Relaxed point defects in MgZn2Te3 (Cc)

Each is one defect in a periodic cell, named by the atoms that it adds and removes. Nearby atoms may have rearranged, and its site needn't be the most stable one. Unless it was free, the lattice is the bulk crystal's, which may come from another functional.

One interstitial B atom (BMg8Te24Zn16, charge +2, atomic moments summing to 0.6 μB), loosely relaxed in r2SCAN+rVV10:
49
Lattice="-6.297 6.5934 7.1425 -6.297 -6.5934 7.1425 8.8901 6.5934 7.1543" pbc="T T T"
Mg -1.491 -1.103 3.525
Te -2.668 1.239 4.356
Te 1.186 3.335 4.463
Mg -6.283 -5.527 7.142
Mg -2.394 0.901 7.065
Zn 1.351 3.257 7.121
Zn 5.183 5.364 7.137
Zn -6.295 3.126 7.161
Zn -2.401 5.436 7.205
Te -3.786 -1.323 7.859
Te 0.111 5.448 7.874
Te 3.823 3.309 8.043
Te 0.125 1.155 8.169
Te -3.675 3.17 8.159
B -3.34 2.611 10.339
Zn -7.607 -3.261 10.637
Mg -3.592 -1.245 10.58
Zn -7.525 1.056 10.615
Mg 0.006 5.386 10.61
Zn 3.873 3.286 10.687
Zn 3.737 7.628 10.693
Zn -3.703 7.909 10.672
Zn 0.107 9.806 10.706
Zn 0.152 0.926 10.756
Zn -4.253 4.198 11.144
Te -4.834 1.182 11.321
Te 2.611 1.144 11.545
Te -1.404 3.02 11.457
Te -1.242 7.686 11.504
Te -1.067 -1.202 11.637
Te -8.812 3.117 11.609
Te 2.606 5.414 11.588
Te -8.687 -1.095 11.674
Te 2.572 9.767 11.658
Te -5.364 6.168 11.913
Mg -4.876 1.154 14.18
Zn 2.592 5.376 14.216
Zn -8.757 3.121 14.253
Zn -1.287 3.148 14.312
Mg -1.189 7.651 14.255
Zn -5.042 5.525 14.519
Te 1.23 3.318 15.131
Te -2.496 5.343 15.062
Te 1.389 11.91 15.111
Te -2.339 0.943 15.185
Te -9.969 0.983 15.216
Te -6.275 3.318 15.181
Te 1.432 7.549 15.165
Mg -2.401 5.423 17.839

One interstitial B atom (BMg16Te48Zn32, charge +1), relaxed in r2SCAN+rVV10:
97
Lattice="5.0005 0 -14.2909 -15.1871 0 -0.0118 -7.5936 13.1869 -0.0059" pbc="T T T"
Zn -13.953 12.185 -14.295
Mg -14.007 7.679 -13.909
Te -0.17 5.314 -13.549
Te -7.687 5.424 -13.476
Te -11.471 12.011 -13.493
Te -3.912 12.037 -13.464
Te -7.606 1.121 -13.359
Te -0.002 1.092 -13.36
Te -11.515 3.425 -13.399
Te -3.945 3.395 -13.365
Te -11.292 7.698 -13.391
Te -3.805 7.678 -13.394
Te -7.685 10.022 -13.374
Te -15.363 10.08 -13.344
B -14.384 8.275 -11.362
Mg 0.057 5.598 -10.851
Zn -11.434 3.347 -10.762
Zn -11.29 7.594 -10.779
Zn -3.909 7.729 -10.781
Mg -11.487 12.07 -10.761
Zn -7.605 1.234 -10.729
Zn -0.102 1.178 -10.715
Zn -3.811 3.384 -10.715
Mg -7.617 5.529 -10.726
Zn -7.632 10.004 -10.725
Zn -15.485 10.271 -10.706
Mg -3.943 12.138 -10.716
Te -5.117 1.215 -9.907
Te 2.404 1.254 -9.88
Te -8.871 7.848 -9.857
Te -1.331 7.892 -9.914
Te -12.87 9.691 -9.912
Te -8.956 3.282 -9.8
Te -1.324 3.34 -9.825
Te -12.584 5.531 -9.792
Te -5.004 5.556 -9.777
Te -5.144 9.828 -9.785
Te -8.874 12.15 -9.812
Te -16.533 12.332 -9.713
Zn -1.308 3.318 -7.177
Zn -8.903 12.132 -7.164
Mg -12.727 1.159 -7.134
Mg -5.102 1.168 -7.147
Zn -8.892 3.281 -7.143
Zn -12.674 5.507 -7.14
Zn -5.101 5.542 -7.125
Mg -16.484 7.776 -7.083
Mg -8.875 7.752 -7.098
Zn -12.748 9.835 -7.144
Zn -5.106 9.86 -7.126
Zn -16.518 12.127 -7.053
Te -13.986 12.018 -6.375
Te -2.48 1.133 -6.252
Te -10.179 5.435 -6.335
Te -2.598 5.464 -6.308
Te -10.239 10.024 -6.281
Te -6.407 12.013 -6.331
Te -10.109 1.13 -6.202
Te -14.019 3.433 -6.235
Te -6.41 3.427 -6.23
Te -13.876 7.677 -6.214
Te -6.268 7.708 -6.156
Te -17.821 10.01 -6.176
Zn -10.157 1.128 -3.556
Zn -2.551 1.137 -3.612
Zn -13.964 3.379 -3.582
Zn -6.362 3.367 -3.569
Mg -10.176 5.496 -3.58
Zn -13.946 7.719 -3.559
Zn -10.169 9.979 -3.609
Mg -13.945 12.09 -3.603
Mg -6.375 12.093 -3.569
Mg -2.613 5.568 -3.524
Zn -6.288 7.72 -3.494
Zn -17.78 9.913 -3.5
Te -7.648 1.208 -2.763
Te -0.061 1.223 -2.761
Te -11.441 7.825 -2.774
Te -11.478 3.229 -2.66
Te -3.867 3.23 -2.687
Te -15.15 5.544 -2.674
Te -7.557 5.542 -2.672
Te -15.254 9.833 -2.677
Te -7.677 9.824 -2.655
Te -11.33 12.149 -2.676
Te -18.949 12.128 -2.636
Te -3.857 7.829 -2.505
Mg -15.218 1.158 -0.022
Mg -7.608 1.16 -0.009
Zn -3.795 3.208 -0.049
Zn -11.412 3.276 -0.024
Zn -15.167 5.5 -0.046
Zn -7.668 5.476 -0.049
Mg -11.433 7.744 -0.022
Zn -15.149 9.886 -0.04
Zn -7.703 9.871 -0.012
Zn -11.405 12.125 -0.033

One interstitial Cu atom (CuMg8Te24Zn16, charge -1), relaxed in r2SCAN+rVV10:
49
Lattice="-6.297 6.5934 7.1425 -6.297 -6.5934 7.1425 8.8901 6.5934 7.1543" pbc="T T T"
Mg -1.231 -1.111 3.603
Te -2.493 1.206 4.434
Te 1.318 3.284 4.45
Zn 1.43 3.277 7.095
Zn -2.435 5.509 7.144
Mg -2.273 1.122 7.213
Zn 5.161 5.498 7.238
Te -3.855 -1.163 7.904
Te 0.356 1.083 8.017
Te -3.874 3.408 7.993
Te 0.052 5.377 7.97
Te 7.67 5.452 8.016
Te 3.861 3.405 8.13
Cu -3.562 1.237 9.451
Zn -1.348 0.994 10.137
Zn -7.487 -3.248 10.733
Mg -3.525 -1.073 10.715
Zn -7.631 1.085 10.732
Mg 0.056 5.427 10.736
Zn -3.741 7.708 10.735
Zn 0.066 9.891 10.738
Zn 3.815 3.247 10.808
Zn -3.631 3.374 10.79
Zn 3.888 7.692 10.769
Te 2.398 1.22 11.51
Te -1.234 7.742 11.54
Te -8.759 -1.113 11.645
Te -5.132 1.176 11.555
Te -8.855 3.229 11.646
Te -4.912 5.507 11.634
Te 2.67 5.513 11.63
Te 2.56 9.799 11.629
Te -1.181 3.196 11.735
Te -0.982 -1.139 11.76
Mg 2.673 1.135 14.193
Mg -4.975 1.121 14.33
Zn -8.787 3.266 14.297
Zn -4.891 5.46 14.274
Zn 2.542 5.477 14.258
Mg -1.215 7.712 14.303
Zn 2.526 9.865 14.262
Zn -1.137 3.249 14.364
Te -9.936 1.077 15.227
Te -6.291 3.4 15.214
Te 1.345 3.355 15.246
Te -2.427 5.381 15.18
Te 1.4 7.673 15.228
Te -2.366 1.08 15.254
Mg -2.518 5.586 17.947

One interstitial Cu atom (CuMg8Te24Zn16, charge -3), relaxed in r2SCAN+rVV10:
49
Lattice="-6.297 6.5934 7.1425 -6.297 -6.5934 7.1425 8.8901 6.5934 7.1543" pbc="T T T"
Mg -1.161 -1.219 3.556
Zn -1.202 3.371 3.702
Te -2.43 1.096 4.392
Te 1.334 3.355 4.473
Mg -6.179 -5.548 7.049
Zn 1.446 3.263 7.096
Mg -2.337 1.125 7.23
Zn 5.118 5.487 7.151
Te -4.004 3.33 7.463
Te -3.759 -1.221 7.911
Te 0.183 5.436 7.851
Te 7.627 5.372 7.946
Te 0.311 1.103 8.053
Te 3.891 3.353 8.111
Zn -2.417 5.223 8.608
Cu -3.603 1.872 9.496
Zn -1.467 1.243 10.186
Zn -2.731 4.039 10.642
Mg -0.064 5.379 10.604
Mg -3.682 -0.857 10.674
Zn -7.652 0.951 10.697
Zn 3.81 3.236 10.808
Zn 3.914 7.634 10.809
Zn -3.823 7.758 10.759
Te 2.522 1.106 11.505
Te -5.168 1.366 11.451
Te -1.262 7.742 11.522
Te 2.459 9.768 11.466
Te -8.863 3.166 11.608
Te -4.858 5.469 11.645
Te 2.631 5.487 11.626
Te -1.099 -1.078 11.656
Te -8.709 -1.129 11.763
Te -0.722 3.095 12.031
Zn 2.376 9.761 14.09
Mg -4.915 1.172 14.179
Zn -8.814 3.164 14.265
Zn 2.617 5.428 14.266
Zn -4.958 5.485 14.261
Mg -1.228 7.637 14.273
Zn -1.028 3.214 14.592
Te -6.316 3.375 15.149
Te -2.459 5.334 15.172
Te 1.37 7.588 15.173
Te -9.923 0.99 15.263
Te -2.359 1.051 15.277
Te 1.484 3.295 15.356
Zn -6.342 3.32 17.797
Mg -2.356 5.49 17.948

One interstitial Cu atom (CuMg8Te24Zn16, charge -2, atomic moments summing to 0.5 μB), loosely relaxed in r2SCAN+rVV10:
49
Lattice="-6.297 6.5934 7.1425 -6.297 -6.5934 7.1425 8.8901 6.5934 7.1543" pbc="T T T"
Mg -1.218 -1.178 3.571
Te -2.452 1.147 4.424
Te 1.298 3.392 4.465
Mg -6.195 -5.527 7.029
Zn 1.441 3.25 7.085
Zn 5.142 5.473 7.18
Mg -2.327 1.065 7.259
Te -3.959 3.319 7.686
Te -3.789 -1.26 7.918
Te 0.344 1.066 7.997
Te 0.167 5.399 7.957
Te 7.643 5.399 7.974
Te 3.879 3.36 8.115
Zn -2.419 5.37 8.401
Cu -3.554 1.67 9.581
Zn -1.388 1.061 10.114
Zn -3.024 4.087 10.481
Mg -3.617 -0.895 10.688
Zn -7.638 0.924 10.732
Mg 0.121 5.441 10.71
Zn -7.541 -3.192 10.791
Zn 3.84 3.191 10.813
Zn 3.93 7.659 10.76
Zn -3.817 7.822 10.789
Te 2.458 1.129 11.491
Te -5.162 1.306 11.513
Te -1.25 7.732 11.521
Te 2.522 9.767 11.543
Te -8.826 3.154 11.602
Te -4.902 5.538 11.626
Te 2.732 5.478 11.637
Te -1.038 -1.13 11.695
Te -8.741 -1.135 11.8
Te -0.95 3.158 11.795
Mg -4.936 1.145 14.229
Zn -8.765 3.206 14.245
Zn 2.394 9.783 14.178
Zn -4.901 5.441 14.265
Zn 2.601 5.427 14.272
Mg -1.214 7.661 14.276
Zn -1.084 3.225 14.42
Te -2.35 1.056 15.236
Te -6.285 3.375 15.178
Te -2.435 5.339 15.16
Te 1.385 7.591 15.204
Te -9.946 1.079 15.286
Te 1.404 3.301 15.275
Zn -6.283 3.297 17.828
Mg -2.389 5.513 17.945

One interstitial Cu atom (CuMg16Te48Zn32, charge +1), relaxed in r2SCAN+rVV10:
97
Lattice="5.0005 0 -14.2909 -15.1871 0 -0.0118 -7.5936 13.1869 -0.0059" pbc="T T T"
Mg -2.602 1.133 -14.295
Zn -13.985 12.107 -14.301
Te -7.677 5.413 -13.484
Te -0.083 5.396 -13.466
Te -11.484 12.01 -13.471
Te -3.878 11.991 -13.465
Te -7.584 1.098 -13.365
Te 0.017 1.071 -13.363
Te -11.503 3.39 -13.367
Te -3.891 3.41 -13.362
Te -11.398 7.679 -13.377
Te -3.754 7.685 -13.355
Te -15.291 10.003 -13.371
Te -7.707 9.997 -13.376
Cu -8.8 7.652 -12.63
Zn -7.633 1.09 -10.714
Zn -0.039 1.109 -10.711
Zn -11.436 3.335 -10.715
Zn -3.841 3.336 -10.707
Mg -7.621 5.426 -10.691
Mg -0.063 5.469 -10.709
Zn -11.51 7.695 -10.697
Zn -3.831 7.685 -10.708
Zn -15.245 9.939 -10.717
Zn -7.608 9.997 -10.694
Mg -11.446 12.073 -10.715
Mg -3.847 12.069 -10.706
Te -5.136 1.194 -9.895
Te 2.458 1.194 -9.89
Te -8.943 7.792 -9.94
Te -1.335 7.788 -9.892
Te -8.955 3.187 -9.794
Te -1.358 3.201 -9.79
Te -12.631 5.5 -9.796
Te -5.017 5.512 -9.782
Te -12.758 9.813 -9.795
Te -5.144 9.79 -9.795
Te -16.421 12.109 -9.793
Te -8.832 12.124 -9.786
Mg -12.695 1.136 -7.142
Mg -5.102 1.135 -7.136
Zn -8.885 3.254 -7.137
Zn -1.299 3.256 -7.133
Zn -12.693 5.504 -7.144
Zn -5.088 5.498 -7.131
Mg -16.496 7.73 -7.145
Mg -8.883 7.717 -7.108
Zn -12.696 9.851 -7.138
Zn -5.089 9.858 -7.135
Zn -16.484 12.108 -7.144
Zn -8.883 12.108 -7.135
Te -10.183 5.411 -6.348
Te -2.586 5.41 -6.326
Te -13.98 12.004 -6.334
Te -6.383 12.004 -6.328
Te -10.081 1.093 -6.215
Te -2.486 1.087 -6.213
Te -14.004 3.403 -6.225
Te -6.406 3.402 -6.217
Te -13.877 7.679 -6.222
Te -6.27 7.681 -6.221
Te -17.794 10.002 -6.229
Te -10.199 9.99 -6.25
Zn -10.135 1.09 -3.57
Zn -2.542 1.096 -3.569
Zn -13.944 3.329 -3.577
Zn -6.338 3.337 -3.567
Mg -10.132 5.474 -3.591
Mg -2.562 5.459 -3.574
Zn -13.934 7.683 -3.582
Zn -6.346 7.682 -3.571
Zn -17.739 9.941 -3.579
Zn -10.121 9.928 -3.595
Mg -13.952 12.071 -3.582
Mg -6.345 12.061 -3.573
Te -7.637 1.194 -2.752
Te -11.428 7.785 -2.779
Te -3.835 7.783 -2.766
Te -0.043 1.184 -2.748
Te -11.451 3.211 -2.673
Te -15.126 5.51 -2.667
Te -15.246 9.789 -2.673
Te -7.647 9.79 -2.658
Te -11.327 12.092 -2.681
Te -3.855 3.191 -2.649
Te -7.525 5.508 -2.646
Te -18.918 12.108 -2.647
Zn -15.214 5.461 -0.05
Zn -15.219 9.886 -0.051
Zn -11.331 12.16 -0.064
Mg -15.201 1.126 -0.012
Zn -11.321 3.179 -0.05
Zn -3.796 3.246 -0.008
Zn -7.582 5.511 -0.007
Mg -19.071 7.726 -0.043
Mg -11.331 7.734 -0.041
Zn -7.579 9.85 -0.013

One interstitial Ni atom (Mg8NiTe24Zn16, charge +2, atomic moments summing to 1.7 μB), loosely relaxed in r2SCAN+rVV10:
49
Lattice="-6.297 6.5934 7.1425 -6.297 -6.5934 7.1425 8.8901 6.5934 7.1543" pbc="T T T"
Mg -1.261 -1.114 3.558
Te -2.554 1.19 4.367
Te 1.213 3.122 4.488
Mg -2.506 1.119 7.113
Zn 1.316 3.245 7.138
Zn -2.495 5.508 7.132
Zn 5.087 5.518 7.221
Te -3.781 -1.204 7.902
Te 0.014 5.397 7.897
Te 0.112 1.083 8.031
Te -3.812 3.388 8.011
Te 3.793 3.389 8.044
Te 7.598 5.414 7.951
Mg -3.824 -1.272 10.635
Zn -7.634 1.074 10.593
Zn -3.793 3.373 10.638
Mg 0.087 5.586 10.621
Zn -7.567 -3.263 10.717
Zn 0.137 1.13 10.66
Zn 3.863 3.356 10.696
Zn -3.758 7.661 10.662
Zn 3.821 7.698 10.759
Ni -2.425 1.159 11.155
Te -5.007 1.141 11.508
Te 2.579 1.209 11.525
Te -1.265 7.816 11.508
Te -8.713 -1.079 11.623
Te -8.824 3.185 11.592
Te -4.925 5.499 11.623
Te 2.659 5.495 11.629
Te 2.507 9.828 11.616
Te -1.155 -1.043 11.651
Te -1.206 3.298 11.681
Zn -8.801 3.23 14.243
Mg -4.976 1.126 14.314
Mg 2.584 1.127 14.29
Zn -4.976 5.499 14.279
Zn 2.596 5.474 14.266
Mg -1.184 7.733 14.27
Zn 2.568 9.87 14.262
Zn -1.194 3.261 14.399
Te -6.313 3.403 15.143
Te -2.482 5.433 15.087
Te 1.444 7.67 15.15
Te -9.977 1.077 15.17
Te 1.303 3.391 15.215
Te -2.384 1.094 15.252
Zn -6.248 3.305 17.768
Mg -2.448 5.477 17.845

One interstitial Ni atom (Mg8NiTe24Zn16, charge +4), loosely relaxed in r2SCAN+rVV10:
49
Lattice="-6.297 6.5934 7.1425 -6.297 -6.5934 7.1425 8.8901 6.5934 7.1543" pbc="T T T"
Mg -1.338 -1.075 3.684
Te -2.574 1.27 4.463
Te 1.233 3.183 4.478
Zn -2.519 -3.178 7.103
Zn 1.334 3.279 7.115
Zn -2.431 5.547 7.079
Zn 4.957 5.539 7.104
Mg -2.567 1.138 7.218
Te -3.837 -1.151 8.011
Te 0.025 5.393 7.952
Te 0.083 1.168 8.075
Te 3.825 3.411 8.079
Te -3.946 3.607 8.135
Ni -5.121 5.753 9.018
Zn -7.557 -3.232 10.738
Zn -7.541 1.121 10.715
Zn 0.091 1.105 10.745
Zn 3.832 3.385 10.734
Mg 0.061 5.473 10.711
Mg -3.704 -1.166 10.762
Zn -3.666 3.18 10.825
Zn -3.75 7.712 10.759
Zn 3.832 7.665 10.754
Te -5.041 1.129 11.523
Te 2.598 1.199 11.502
Te -1.247 7.775 11.485
Te -8.737 -1.053 11.61
Te -8.863 3.196 11.625
Te -4.886 5.448 11.552
Te 2.524 9.797 11.588
Te -1.055 -1.073 11.654
Te -1.203 3.2 11.651
Te 2.665 5.517 11.67
Mg 2.517 1.213 14.242
Zn 2.484 9.702 14.195
Mg -4.974 1.107 14.281
Zn -1.211 3.263 14.304
Zn 2.566 5.49 14.299
Mg -1.243 7.725 14.253
Zn -5.103 5.514 14.534
Te -2.553 5.408 15.025
Te 1.436 11.973 15.149
Te -9.985 1.112 15.196
Te -6.351 3.345 15.183
Te 1.258 3.421 15.248
Te 1.362 7.634 15.227
Te -2.345 1.105 15.251
Mg -2.465 5.469 17.823
Zn -6.27 3.328 17.855

One interstitial Ni atom (Mg8NiTe24Zn16, charge +1, atomic moments summing to 0.9 μB), loosely relaxed in r2SCAN+rVV10:
49
Lattice="-6.297 6.5934 7.1425 -6.297 -6.5934 7.1425 8.8901 6.5934 7.1543" pbc="T T T"
Mg -1.316 -1.122 3.582
Te -2.557 1.205 4.419
Te 1.241 3.193 4.479
Zn 1.336 3.244 7.129
Zn -2.434 5.498 7.119
Mg -2.442 1.064 7.164
Zn 5.094 5.496 7.154
Te 0.043 5.396 7.945
Te -3.807 -1.187 7.982
Te -3.855 3.365 8.001
Te 7.588 5.39 7.987
Te 0.15 1.084 8.075
Te 3.799 3.39 8.078
Ni -3.944 5.532 9.296
Zn -7.552 -3.262 10.721
Mg -3.739 -1.126 10.735
Zn -7.53 1.114 10.715
Zn 0.066 1.074 10.727
Zn 3.833 3.336 10.734
Mg 0.063 5.467 10.701
Zn 3.838 7.67 10.734
Zn -3.684 3.352 10.766
Zn -3.715 7.698 10.769
Te -5.018 1.212 11.499
Te 2.562 1.175 11.536
Te -1.222 7.775 11.528
Te -8.708 -1.074 11.637
Te -1.13 -1.085 11.649
Te -1.219 3.201 11.641
Te 2.535 9.793 11.621
Te -8.867 3.187 11.655
Te -4.983 5.509 11.675
Te 2.662 5.502 11.654
Mg -4.963 1.112 14.257
Mg 2.534 1.11 14.283
Zn -1.181 3.221 14.3
Zn -8.711 3.365 14.281
Zn 2.584 5.488 14.285
Mg -1.194 7.734 14.288
Zn 2.503 9.826 14.253
Zn -4.925 5.492 14.443
Te -2.428 5.398 15.112
Te -9.994 1.123 15.16
Te -2.373 1.073 15.23
Te -6.263 3.371 15.213
Te 1.293 3.386 15.228
Te 1.408 7.656 15.227
Zn -6.248 3.348 17.873
Mg -2.434 5.465 17.875

One interstitial Ni atom (Mg8NiTe24Zn16, charge +3, atomic moments summing to 1 μB), loosely relaxed in r2SCAN+rVV10:
49
Lattice="-6.297 6.5934 7.1425 -6.297 -6.5934 7.1425 8.8901 6.5934 7.1543" pbc="T T T"
Mg -1.323 -1.118 3.654
Te -2.547 1.223 4.42
Te 1.242 3.189 4.485
Zn -2.493 -3.209 7.097
Zn 1.315 3.256 7.137
Zn -2.44 5.499 7.088
Zn 4.977 5.515 7.135
Mg -2.526 1.101 7.172
Te 0.023 5.394 7.947
Te -3.821 -1.175 8.001
Te 0.095 1.126 8.078
Te 3.807 3.388 8.075
Te -3.871 3.475 8.091
Ni -5.072 5.679 8.987
Zn -7.551 -3.249 10.727
Zn -7.531 1.083 10.714
Zn 0.086 1.093 10.741
Zn 3.837 3.349 10.732
Mg 0.074 5.46 10.709
Zn 3.845 7.66 10.741
Mg -3.694 -1.156 10.765
Zn -3.679 3.243 10.815
Zn -3.722 7.711 10.787
Te -5.026 1.148 11.518
Te 2.595 1.177 11.491
Te -1.217 7.771 11.499
Te -8.734 -1.079 11.608
Te -8.854 3.168 11.618
Te -1.202 3.191 11.636
Te -4.912 5.473 11.609
Te 2.549 9.783 11.585
Te -1.059 -1.084 11.668
Te 2.681 5.503 11.661
Mg 2.53 1.181 14.227
Zn 2.511 9.74 14.198
Mg -4.975 1.104 14.281
Zn -1.204 3.25 14.289
Zn 2.575 5.481 14.301
Mg -1.222 7.723 14.262
Zn -5.067 5.497 14.49
Te -2.521 5.402 15.03
Te 1.39 11.973 15.141
Te -9.971 1.107 15.194
Te -2.355 1.096 15.236
Te -6.331 3.345 15.197
Te 1.27 3.402 15.229
Te 1.39 7.641 15.219
Mg -2.455 5.457 17.808
Zn -6.249 3.329 17.863

One interstitial Ni atom (Mg16NiTe48Zn32), relaxed in r2SCAN+rVV10:
97
Lattice="5.0005 0 -14.2909 -15.1871 0 -0.0118 -7.5936 13.1869 -0.0059" pbc="T T T"
Zn -10.199 5.495 -14.3
Mg -13.964 7.709 -14.301
Zn -13.958 12.102 -14.237
Te -7.694 5.402 -13.484
Te -0.096 5.416 -13.477
Te -11.444 11.995 -13.492
Te -3.912 11.989 -13.495
Te -7.637 1.13 -13.42
Te 0.015 1.091 -13.367
Te -11.519 3.398 -13.376
Te -3.891 3.397 -13.364
Te -11.363 7.679 -13.365
Te -3.797 7.669 -13.369
Te -15.359 9.961 -13.443
Te -7.706 9.98 -13.374
Ni -15.339 12.11 -12.086
Zn -7.619 1.065 -10.739
Zn -0.058 1.094 -10.717
Zn -11.434 3.331 -10.723
Zn -3.835 3.354 -10.712
Mg -7.645 5.45 -10.721
Mg -0.056 5.489 -10.717
Zn -11.43 7.67 -10.717
Zn -3.832 7.704 -10.716
Zn -7.656 9.932 -10.719
Zn -15.191 9.98 -10.744
Mg -11.474 12.063 -10.74
Mg -3.905 12.059 -10.745
Te -5.124 1.206 -9.906
Te 2.443 1.193 -9.9
Te -8.928 7.769 -9.913
Te -1.321 7.83 -9.925
Te -8.943 3.165 -9.821
Te -1.351 3.212 -9.802
Te -12.624 5.498 -9.8
Te -5.023 5.523 -9.796
Te -12.728 9.779 -9.799
Te -5.172 9.792 -9.797
Te -16.505 12.105 -9.783
Te -8.841 12.105 -9.803
Mg -12.704 1.128 -7.155
Mg -5.098 1.137 -7.152
Zn -8.892 3.246 -7.17
Zn -1.304 3.258 -7.152
Zn -12.691 5.5 -7.153
Mg -16.493 7.736 -7.176
Mg -8.903 7.723 -7.155
Zn -12.684 9.84 -7.151
Zn -8.895 12.098 -7.159
Zn -5.095 5.501 -7.149
Zn -5.106 9.853 -7.147
Zn -16.46 12.097 -7.112
Te -10.183 5.401 -6.349
Te -2.589 5.417 -6.341
Te -13.955 12.001 -6.338
Te -6.393 12.004 -6.329
Te -10.084 1.083 -6.224
Te -2.485 1.087 -6.223
Te -14.01 3.396 -6.236
Te -6.413 3.397 -6.233
Te -13.879 7.675 -6.229
Te -6.284 7.676 -6.226
Te -17.809 9.997 -6.23
Te -10.206 9.992 -6.236
Zn -10.147 1.077 -3.57
Zn -2.553 1.092 -3.578
Zn -13.947 3.336 -3.584
Zn -6.343 3.341 -3.582
Mg -10.151 5.468 -3.59
Mg -2.559 5.469 -3.582
Zn -13.94 7.679 -3.583
Zn -6.35 7.683 -3.58
Zn -17.746 9.948 -3.568
Zn -10.153 9.935 -3.591
Mg -13.95 12.061 -3.58
Mg -6.343 12.061 -3.569
Te -7.638 1.194 -2.769
Te -0.052 1.187 -2.768
Te -11.435 7.783 -2.77
Te -3.847 7.786 -2.755
Te -11.458 3.195 -2.665
Te -3.859 3.199 -2.656
Te -15.132 5.505 -2.656
Te -7.535 5.507 -2.654
Te -15.25 9.785 -2.67
Te -7.67 9.79 -2.687
Te -11.335 12.102 -2.659
Te -18.929 12.106 -2.61
Mg -15.253 1.123 -0.027
Mg -7.594 1.135 -0.012
Zn -11.354 3.288 -0.022
Zn -3.808 3.262 -0.005
Zn -7.597 5.506 -0.008
Mg -11.408 7.718 -0.012
Zn -15.176 9.834 -0.023
Zn -7.659 9.835 -0.049
Zn -11.413 12.093 -0.013

One interstitial Al atom (AlMg8Te24Zn16, charge +3), relaxed in r2SCAN+rVV10:
49
Lattice="-6.297 6.5934 7.1425 -6.297 -6.5934 7.1425 8.8901 6.5934 7.1543" pbc="T T T"
Mg -1.293 -1.132 3.582
Te -2.538 1.213 4.332
Te 1.23 3.221 4.481
Mg -2.604 0.987 7.027
Zn -2.553 -3.333 7.112
Zn -6.294 -1.082 7.138
Zn 1.458 3.253 7.059
Zn 5.149 5.509 7.147
Zn -2.568 5.625 7.06
Te -3.828 -1.226 8.001
Te 0.005 5.399 7.982
Te 7.634 5.43 7.984
Te 0.065 1.138 8.079
Te -3.747 3.386 8.079
Te 3.832 3.426 8.086
Al -1.263 3.274 8.949
Zn -7.543 -3.227 10.737
Mg -3.744 -1.116 10.737
Zn -7.564 1.135 10.747
Zn 3.859 3.377 10.721
Zn -3.731 7.743 10.715
Zn 3.851 7.675 10.731
Zn 0.097 1.028 10.819
Zn -3.899 3.359 10.812
Mg 0.117 5.64 10.824
Te 2.56 1.253 11.54
Te -1.259 7.865 11.549
Te -8.732 -1.061 11.613
Te -5.065 1.168 11.565
Te -8.87 3.211 11.636
Te -1.277 3.271 11.581
Te -4.966 5.587 11.619
Te 2.556 9.813 11.576
Te -1.148 -1.07 11.667
Te 2.696 5.524 11.672
Zn 2.199 9.816 14.124
Zn -4.909 5.265 14.185
Mg 2.589 1.141 14.281
Mg -4.96 1.305 14.288
Mg -1.17 7.766 14.291
Zn -1.199 3.294 14.773
Te -2.51 5.488 15.129
Te -10.002 1.114 15.23
Te -2.395 1.058 15.219
Te -6.385 3.434 15.245
Te 1.323 3.406 15.241
Te 1.42 7.652 15.257
Zn -6.234 3.387 17.889
Mg -2.47 5.535 17.905

One interstitial Al atom (AlMg8Te24Zn16, charge -1), relaxed in r2SCAN+rVV10:
49
Lattice="-6.297 6.5934 7.1425 -6.297 -6.5934 7.1425 8.8901 6.5934 7.1543" pbc="T T T"
Mg -1.385 -1.005 3.529
Zn -1.146 3.315 3.734
Te 1.35 3.362 4.527
Te -2.587 1.246 4.559
Zn -2.516 5.52 7.007
Mg -6.258 -5.491 7.111
Zn -2.546 -3.317 7.109
Zn 5.033 5.491 7.083
Zn 1.349 3.246 7.156
Mg -2.509 1.243 7.447
Te -4.1 3.543 7.663
Te -3.845 -1.169 7.905
Te -0.027 5.357 7.946
Te 7.508 5.456 7.914
Te 0.248 1.029 8.07
Te 3.815 3.362 8.077
Zn -3.145 4.612 10.102
Al -2.468 2.186 10.224
Mg -3.782 -0.862 10.645
Zn -7.44 1.234 10.641
Zn 0.422 0.782 10.722
Zn 3.835 3.35 10.734
Mg -0.363 5.148 10.704
Zn 3.803 7.562 10.843
Zn -3.796 7.783 10.776
Te 2.42 9.754 11.439
Te -8.572 -0.996 11.538
Te 2.887 1.002 11.521
Te -4.958 1.49 11.533
Te -1.271 7.671 11.532
Te -1.166 -1.167 11.575
Te -8.86 3.264 11.601
Te 2.471 5.43 11.616
Te -5.11 5.652 11.601
Te -0.6 2.782 12.108
Zn 2.345 9.901 14.036
Zn -4.968 5.442 14.212
Mg -5.036 1.084 14.258
Zn 2.545 5.469 14.252
Mg -1.228 7.662 14.292
Zn -1.073 3.079 14.655
Te -2.454 5.287 15.031
Te -6.355 3.369 15.123
Te 1.396 7.695 15.149
Te -9.953 1.09 15.237
Te -2.463 0.978 15.321
Te 1.426 3.338 15.398
Zn -6.374 3.226 17.747
Mg -2.264 5.277 17.783
